Relaxed structures: P63mc ZnO(11-20) on C2/m NiPS3(001)

2 cells of ZnO(11-20) on 1 of NiPS3(001), with [1-100] along [100]; the film is strained by +3.6% and −3.5% in the plane and −0.3% along its normal. The learned potential PET-MAD placed the film on the substrate, for up to three pairs of terminations. DFT then relaxed up to 6 Å on each side of the interface, with the rest of the substrate held and the rest of the film rigid, and the same atoms of each slab alone.

The interface (16 Ni, 56 O, 16 P, 48 S and 56 Zn atoms), relaxed in r2SCAN+rVV10:
192
Lattice="5.8008 0 0 0 10.0412 0 0 0 60.48" pbc="T T F"
S 2.509 0.794 7.404
S 5.338 2.51 7.396
S 2.509 4.227 7.404
S 5.409 5.814 7.404
S 2.437 7.531 7.396
S 5.409 9.248 7.404
P 1.52 2.51 7.846
P 4.42 7.531 7.846
Ni 4.413 0.839 8.925
Ni 4.413 4.181 8.925
Ni 1.512 5.86 8.925
Ni 1.512 9.202 8.925
P 1.505 2.51 10.005
P 4.405 7.531 10.005
S 0.516 0.794 10.447
S 0.516 4.227 10.447
S 3.416 5.814 10.447
S 3.416 9.248 10.447
S 3.488 2.51 10.455
S 0.587 7.531 10.455
S 4.422 0.794 13.733
S 1.45 2.51 13.725
S 4.422 4.227 13.733
S 1.521 5.814 13.733
S 4.35 7.531 13.725
S 1.521 9.248 13.733
P 3.433 2.51 14.176
P 0.532 7.531 14.176
Ni 0.525 0.839 15.255
Ni 0.525 4.181 15.255
Ni 3.425 5.86 15.255
Ni 3.425 9.202 15.255
P 3.418 2.51 16.334
P 0.517 7.531 16.334
S 2.429 0.794 16.777
S 5.401 2.51 16.785
S 2.429 4.227 16.777
S 5.329 5.814 16.777
S 2.5 7.531 16.785
S 5.329 9.248 16.777
S 0.534 0.794 20.063
S 3.363 2.51 20.055
S 0.534 4.227 20.063
S 3.434 5.814 20.063
S 0.462 7.531 20.055
S 3.434 9.248 20.063
P 5.345 2.51 20.505
P 2.445 7.531 20.505
Ni 2.438 0.839 21.584
Ni 2.438 4.181 21.584
Ni 5.338 5.86 21.584
Ni 5.338 9.202 21.584
P 5.331 2.51 22.664
P 2.43 7.531 22.664
S 4.342 0.794 23.107
S 1.513 2.51 23.114
S 4.342 4.227 23.107
S 1.441 5.814 23.107
S 4.413 7.531 23.114
S 1.441 9.248 23.107
S 5.253 2.506 26.322
S 2.436 4.246 26.344
S 2.44 0.767 26.359
S 5.35 5.834 26.443
S 2.384 7.538 26.472
S 5.354 9.233 26.461
P 1.447 2.508 26.749
P 4.363 7.531 26.961
Ni 4.334 0.853 27.889
Ni 4.333 4.169 27.873
Ni 1.458 5.847 27.946
Ni 1.461 9.215 27.965
P 1.44 2.521 28.897
P 4.339 7.513 29.148
S 0.44 0.83 29.394
S 3.404 2.513 29.388
S 0.433 4.205 29.381
S 3.35 5.759 29.497
S 0.553 7.519 29.537
S 3.367 9.284 29.518
O 4.21 7.497 32.097
O 4.265 2.521 32.226
O 0.376 5.082 32.209
O 0.317 9.955 32.236
Zn 0.229 6.96 32.278
Zn 4.323 9.37 32.322
Zn 0.166 1.774 32.428
Zn 4.455 4.384 32.39
Zn 1.366 4.472 33.733
Zn 3.244 6.957 33.696
Zn 3.225 1.96 33.751
O 1.343 2.489 33.78
O 3.253 4.989 33.783
O 1.357 7.496 33.766
Zn 1.352 9.462 33.783
O 3.228 10.022 33.77
O 4.245 7.496 35.345
Zn 0.338 1.956 35.413
O 4.242 2.473 35.39
Zn 4.251 4.452 35.408
O 0.346 4.974 35.381
Zn 0.341 6.949 35.379
Zn 4.247 9.475 35.388
O 0.335 10.018 35.396
Zn 3.242 1.938 36.991
O 1.355 2.482 36.999
Zn 1.346 4.463 36.988
O 3.237 4.998 36.992
Zn 3.25 6.977 36.969
O 1.347 7.49 36.982
Zn 1.338 9.468 36.991
O 3.231 9.999 36.985
Zn 0.341 1.946 38.594
O 4.246 2.474 38.594
Zn 4.237 4.456 38.592
O 0.335 4.985 38.592
Zn 0.341 6.967 38.594
O 4.246 7.495 38.594
Zn 4.237 9.476 38.592
O 0.335 10.006 38.592
Zn 3.242 1.946 40.205
O 1.346 2.474 40.205
Zn 1.336 4.456 40.203
O 3.236 4.985 40.203
Zn 3.242 6.967 40.205
O 1.346 7.495 40.205
Zn 1.336 9.476 40.203
O 3.236 10.006 40.203
Zn 0.341 1.946 41.816
O 4.246 2.474 41.816
Zn 4.237 4.456 41.815
O 0.335 4.985 41.814
Zn 0.341 6.967 41.816
O 4.246 7.495 41.816
Zn 4.237 9.476 41.815
O 0.335 10.006 41.814
Zn 3.242 1.946 43.428
O 1.346 2.474 43.428
Zn 1.336 4.456 43.426
O 3.236 4.985 43.425
Zn 3.242 6.967 43.428
O 1.346 7.495 43.428
Zn 1.336 9.476 43.426
O 3.236 10.006 43.425
Zn 0.341 1.946 45.039
O 4.246 2.474 45.039
Zn 4.237 4.456 45.037
O 0.335 4.985 45.036
Zn 0.341 6.967 45.039
O 4.246 7.495 45.039
Zn 4.237 9.476 45.037
O 0.335 10.006 45.036
Zn 1.336 4.456 46.648
O 3.236 4.985 46.648
Zn 1.336 9.476 46.648
O 3.236 10.006 46.648
Zn 3.242 1.946 46.65
O 1.346 2.474 46.65
Zn 3.242 6.967 46.65
O 1.346 7.495 46.65
Zn 0.341 1.946 48.261
O 4.246 2.474 48.261
Zn 4.237 4.456 48.259
O 0.335 4.985 48.259
Zn 0.341 6.967 48.261
O 4.246 7.495 48.261
Zn 4.237 9.476 48.259
O 0.335 10.006 48.259
Zn 3.228 1.937 49.844
Zn 1.353 4.446 49.84
Zn 3.228 6.957 49.844
Zn 1.353 9.467 49.84
O 1.333 2.466 49.877
O 3.247 4.977 49.875
O 1.333 7.486 49.877
O 3.247 9.998 49.875
Zn 0.312 1.943 51.525
O 4.231 2.478 51.466
Zn 4.269 4.452 51.524
O 0.349 4.99 51.463
Zn 0.312 6.963 51.525
O 4.231 7.499 51.466
Zn 4.269 9.473 51.524
O 0.349 10.011 51.463
Zn 3.033 1.826 52.836
Zn 1.552 4.337 52.827
Zn 3.033 6.847 52.836
Zn 1.552 9.357 52.827
O 1.306 2.5 53.083
O 3.276 5.01 53.084
O 1.306 7.521 53.083
O 3.276 10.03 53.084

The strained slab of P63mc ZnO(11-20) alone (56 O and 56 Zn atoms), relaxed in r2SCAN+rVV10:
112
Lattice="5.8008 0 0 0 10.0412 0 0 0 34.56" pbc="T T F"
O 4.203 2.508 6.823
O 0.371 5.018 6.82
O 4.203 7.528 6.823
O 0.371 10.038 6.82
Zn 0.128 1.834 7.071
Zn 4.447 4.345 7.079
Zn 0.128 6.854 7.071
Zn 4.447 9.365 7.079
Zn 3.209 1.95 8.38
O 1.327 2.486 8.441
Zn 1.363 4.459 8.379
O 3.245 4.996 8.444
Zn 3.209 6.97 8.38
O 1.327 7.506 8.441
Zn 1.363 9.48 8.379
O 3.244 10.018 8.443
O 4.232 2.472 10.027
O 0.34 4.983 10.027
O 4.232 7.493 10.027
O 0.34 10.004 10.027
Zn 0.326 1.943 10.065
Zn 4.246 4.453 10.067
Zn 0.326 6.963 10.065
Zn 4.246 9.473 10.067
Zn 3.237 1.949 11.638
Zn 1.333 4.458 11.637
Zn 3.237 6.97 11.639
Zn 1.333 9.479 11.637
O 1.345 2.477 11.651
O 3.225 4.989 11.65
O 1.345 7.498 11.651
O 3.225 10.009 11.65
Zn 4.231 4.455 13.248
O 0.33 4.985 13.248
Zn 4.231 9.476 13.248
O 0.33 10.005 13.248
Zn 0.336 1.945 13.25
O 4.241 2.474 13.25
Zn 0.336 6.966 13.25
O 4.241 7.494 13.25
Zn 3.236 1.945 14.861
O 1.341 2.474 14.861
Zn 1.331 4.455 14.859
O 3.23 4.985 14.859
Zn 3.236 6.966 14.861
O 1.341 7.494 14.861
Zn 1.331 9.476 14.859
O 3.23 10.005 14.859
Zn 0.336 1.945 16.473
O 4.241 2.474 16.473
Zn 4.231 4.455 16.471
O 0.33 4.985 16.47
Zn 0.336 6.966 16.473
O 4.241 7.494 16.473
Zn 4.231 9.476 16.471
O 0.33 10.005 16.47
Zn 3.236 1.945 18.084
O 1.341 2.474 18.084
Zn 1.331 4.455 18.082
O 3.23 4.985 18.081
Zn 3.236 6.966 18.084
O 1.341 7.494 18.084
Zn 1.331 9.476 18.082
O 3.23 10.005 18.081
Zn 0.336 1.945 19.695
O 4.241 2.474 19.695
Zn 4.231 4.455 19.693
O 0.33 4.985 19.693
Zn 0.336 6.966 19.695
O 4.241 7.494 19.695
Zn 4.231 9.476 19.693
O 0.33 10.005 19.693
Zn 3.236 1.945 21.306
O 1.341 2.474 21.306
Zn 1.331 4.455 21.304
O 3.23 4.985 21.304
Zn 3.236 6.966 21.306
O 1.341 7.494 21.306
Zn 1.331 9.476 21.304
O 3.23 10.005 21.304
Zn 0.336 1.945 22.917
O 4.241 2.474 22.917
Zn 4.231 4.455 22.915
O 0.33 4.985 22.915
Zn 0.336 6.966 22.917
O 4.241 7.494 22.917
Zn 4.231 9.476 22.915
O 0.33 10.005 22.915
Zn 3.223 1.936 24.5
O 1.328 2.465 24.533
Zn 1.348 4.446 24.497
O 3.242 4.976 24.532
Zn 3.223 6.957 24.5
O 1.328 7.486 24.533
Zn 1.348 9.466 24.497
O 3.242 9.997 24.532
O 4.225 2.478 26.122
O 0.344 4.989 26.119
O 4.225 7.498 26.122
O 0.344 10.01 26.119
Zn 0.307 1.942 26.181
Zn 4.264 4.452 26.18
Zn 0.307 6.963 26.181
Zn 4.264 9.473 26.18
Zn 3.027 1.826 27.492
Zn 1.546 4.336 27.483
Zn 3.027 6.846 27.492
Zn 1.546 9.357 27.483
O 1.301 2.5 27.739
O 3.271 5.009 27.74
O 1.301 7.52 27.739
O 3.271 10.03 27.74
